Relaxed structures from a DFT study of these cases:
- As in place of one Cu atom in the top plane of the Cu(110) surface
- As in place of one Cu atom 1.2 Å below the Cu(110) surface
- As in place of one Cu atom 2.5 Å below the Cu(110) surface
- As in place of one Cu atom 3.7 Å below the Cu(110) surface

They can include metastable forms, forms that only their symmetry keeps from distorting, and reference structures, such as a clean host or a free molecule. Many lattices were held, and may come from another functional. Learned potentials proposed many of the starting structures, and made any amorphous part.

A slab (1 As and 53 Cu atoms), relaxed in rev-vdW-DF2 with the first 18 atoms held:
54
Lattice="7.6515 0 0 -2.5505 7.2139 0 0 0 23.7" pbc="T T F"
Cu 0 0 5.5
Cu 3.401 1.202 5.5
Cu -0.85 2.405 5.5
Cu 2.551 3.607 5.5
Cu -1.7 4.809 5.5
Cu 1.7 6.012 5.5
Cu 5.526 0.601 6.775
Cu 1.275 1.803 6.775
Cu 4.676 3.006 6.775
Cu 0.425 4.208 6.775
Cu 3.826 5.41 6.775
Cu -0.425 6.613 6.775
Cu 0 0 8.05
Cu 3.401 1.202 8.05
Cu -0.85 2.405 8.05
Cu 2.551 3.607 8.05
Cu -1.7 4.809 8.05
Cu 1.7 6.012 8.05
Cu 5.527 0.603 9.326
Cu 1.274 1.8 9.325
Cu 4.678 3.005 9.327
Cu 0.423 4.209 9.327
Cu 3.827 5.414 9.325
Cu -0.426 6.611 9.326
Cu 0 0 10.625
Cu 3.401 1.202 10.605
Cu -0.844 2.402 10.611
Cu 2.551 3.607 10.604
Cu 5.946 4.811 10.611
Cu 1.701 6.012 10.605
Cu 5.53 0.603 11.884
Cu 1.281 1.807 11.894
Cu 4.678 3.005 11.88
Cu 0.424 4.208 11.88
Cu 3.82 5.406 11.894
Cu -0.429 6.61 11.884
Cu 6.798 2.411 13.15
Cu -1.696 4.802 13.15
Cu 0 -0.001 13.181
Cu 3.415 1.201 13.152
Cu 2.55 3.606 13.162
Cu 1.686 6.012 13.152
Cu 5.529 0.586 14.482
Cu 1.276 1.797 14.488
Cu 4.681 3.012 14.468
Cu 0.42 4.2 14.469
Cu 3.826 5.416 14.487
Cu -0.427 6.626 14.483
Cu 3.429 1.217 15.63
Cu 2.551 3.607 15.631
Cu 1.673 5.996 15.63
Cu 6.792 2.41 15.662
Cu -1.691 4.802 15.662
As 0 0 15.812

A slab (1 As and 53 Cu atoms), relaxed in rev-vdW-DF2 with the first 18 atoms held:
54
Lattice="7.6515 0 0 -2.5505 7.2139 0 0 0 23.7" pbc="T T F"
Cu 0 0 5.5
Cu 3.401 1.202 5.5
Cu -0.85 2.405 5.5
Cu 2.551 3.607 5.5
Cu -1.7 4.809 5.5
Cu 1.7 6.012 5.5
Cu 5.526 0.601 6.775
Cu 1.275 1.803 6.775
Cu 4.676 3.006 6.775
Cu 0.425 4.208 6.775
Cu 3.826 5.41 6.775
Cu -0.425 6.613 6.775
Cu 0 0 8.05
Cu 3.401 1.202 8.05
Cu -0.85 2.405 8.05
Cu 2.551 3.607 8.05
Cu -1.7 4.809 8.05
Cu 1.7 6.012 8.05
Cu 5.526 0.601 9.325
Cu 1.278 1.803 9.326
Cu 4.677 3.006 9.327
Cu 0.425 4.208 9.321
Cu 3.826 5.409 9.328
Cu -0.427 6.611 9.328
Cu 7.651 0 10.607
Cu 3.402 1.198 10.607
Cu -0.846 2.41 10.612
Cu 2.549 3.61 10.611
Cu -1.698 4.803 10.614
Cu 1.697 6.005 10.614
Cu 5.527 0.599 11.882
Cu 1.273 1.809 11.873
Cu 4.676 2.998 11.881
Cu 0.426 4.208 11.905
Cu 3.827 5.414 11.881
Cu -0.422 6.602 11.88
Cu 2.539 3.614 13.149
Cu 0.007 -0.001 13.153
Cu 3.395 1.196 13.154
Cu 6.796 2.412 13.153
Cu -1.686 4.797 13.157
Cu 1.707 6.003 13.16
Cu 1.268 1.815 14.423
Cu -0.414 6.587 14.441
Cu 5.529 0.615 14.477
Cu 4.659 3.019 14.462
Cu 3.833 5.407 14.458
Cu -0.003 0.008 15.607
Cu 3.394 1.213 15.607
Cu -0.794 2.448 15.615
Cu 2.475 3.606 15.612
Cu -1.671 4.826 15.627
Cu 1.674 6.013 15.631
As 0.412 4.25 16.634

A slab (1 As and 53 Cu atoms), relaxed in rev-vdW-DF2 with the first 18 atoms held:
54
Lattice="7.6515 0 0 -2.5505 7.2139 0 0 0 23.7" pbc="T T F"
Cu 0 0 5.5
Cu 3.401 1.202 5.5
Cu -0.85 2.405 5.5
Cu 2.551 3.607 5.5
Cu -1.7 4.809 5.5
Cu 1.7 6.012 5.5
Cu 5.526 0.601 6.775
Cu 1.275 1.803 6.775
Cu 4.676 3.006 6.775
Cu 0.425 4.208 6.775
Cu 3.826 5.41 6.775
Cu -0.425 6.613 6.775
Cu 0 0 8.05
Cu 3.401 1.202 8.05
Cu -0.85 2.405 8.05
Cu 2.551 3.607 8.05
Cu -1.7 4.809 8.05
Cu 1.7 6.012 8.05
Cu 5.526 0.605 9.328
Cu 1.279 1.805 9.327
Cu 4.674 3.003 9.326
Cu 0.427 4.21 9.326
Cu 3.822 5.408 9.327
Cu -0.425 6.609 9.328
Cu 0 0 10.57
Cu 3.4 1.201 10.61
Cu -0.851 2.417 10.604
Cu 2.551 3.607 10.612
Cu 5.952 4.796 10.604
Cu 1.701 6.012 10.61
Cu 5.497 0.61 11.882
Cu 1.297 1.832 11.886
Cu 4.673 3.001 11.898
Cu 0.429 4.212 11.898
Cu 3.804 5.382 11.886
Cu -0.396 6.603 11.881
As -2.55 7.213 13.13
Cu 3.413 1.203 13.18
Cu -0.858 2.433 13.178
Cu 2.551 3.607 13.178
Cu 5.96 4.78 13.178
Cu 1.688 6.01 13.18
Cu 5.512 0.616 14.536
Cu 1.283 1.824 14.534
Cu 4.677 3.005 14.506
Cu 0.424 4.209 14.507
Cu 3.818 5.39 14.533
Cu -0.411 6.598 14.536
Cu 0 0 15.711
Cu 3.397 1.202 15.665
Cu -0.85 2.414 15.691
Cu 2.551 3.607 15.669
Cu 5.951 4.8 15.691
Cu 1.704 6.012 15.665

A slab (1 As and 53 Cu atoms), relaxed in rev-vdW-DF2 with the first 18 atoms held:
54
Lattice="7.6515 0 0 -2.5505 7.2139 0 0 0 23.7" pbc="T T F"
Cu 0 0 5.5
Cu 3.401 1.202 5.5
Cu -0.85 2.405 5.5
Cu 2.551 3.607 5.5
Cu -1.7 4.809 5.5
Cu 1.7 6.012 5.5
Cu 5.526 0.601 6.775
Cu 1.275 1.803 6.775
Cu 4.676 3.006 6.775
Cu 0.425 4.208 6.775
Cu 3.826 5.41 6.775
Cu -0.425 6.613 6.775
Cu 0 0 8.05
Cu 3.401 1.202 8.05
Cu -0.85 2.405 8.05
Cu 2.551 3.607 8.05
Cu -1.7 4.809 8.05
Cu 1.7 6.012 8.05
Cu 5.525 0.599 9.33
Cu 1.275 1.803 9.296
Cu 4.677 3.008 9.33
Cu 0.423 4.218 9.324
Cu 3.826 5.41 9.325
Cu -0.423 6.603 9.324
Cu 3.427 1.193 10.595
Cu 6.775 2.414 10.595
Cu 2.572 3.632 10.594
Cu 5.951 4.804 10.618
Cu 1.701 6.017 10.618
Cu 5.08 7.188 10.594
Cu 5.517 0.598 11.904
As 1.275 1.803 11.914
Cu 4.685 3.008 11.903
Cu 0.418 4.238 11.908
Cu 3.826 5.41 11.909
Cu -0.418 6.583 11.908
Cu 3.42 1.19 13.197
Cu 6.782 2.417 13.197
Cu 2.563 3.627 13.195
Cu -1.695 4.811 13.184
Cu 1.695 6.01 13.184
Cu 5.088 7.194 13.195
Cu 5.528 0.602 14.494
Cu 4.674 3.005 14.494
Cu 0.424 4.217 14.535
Cu 3.826 5.41 14.496
Cu -0.425 6.604 14.535
Cu 1.275 1.803 14.603
Cu 3.423 1.202 15.672
Cu 6.779 2.405 15.672
Cu 2.574 3.618 15.673
Cu 5.927 4.798 15.67
Cu 1.724 6.023 15.67
Cu 5.077 7.202 15.673
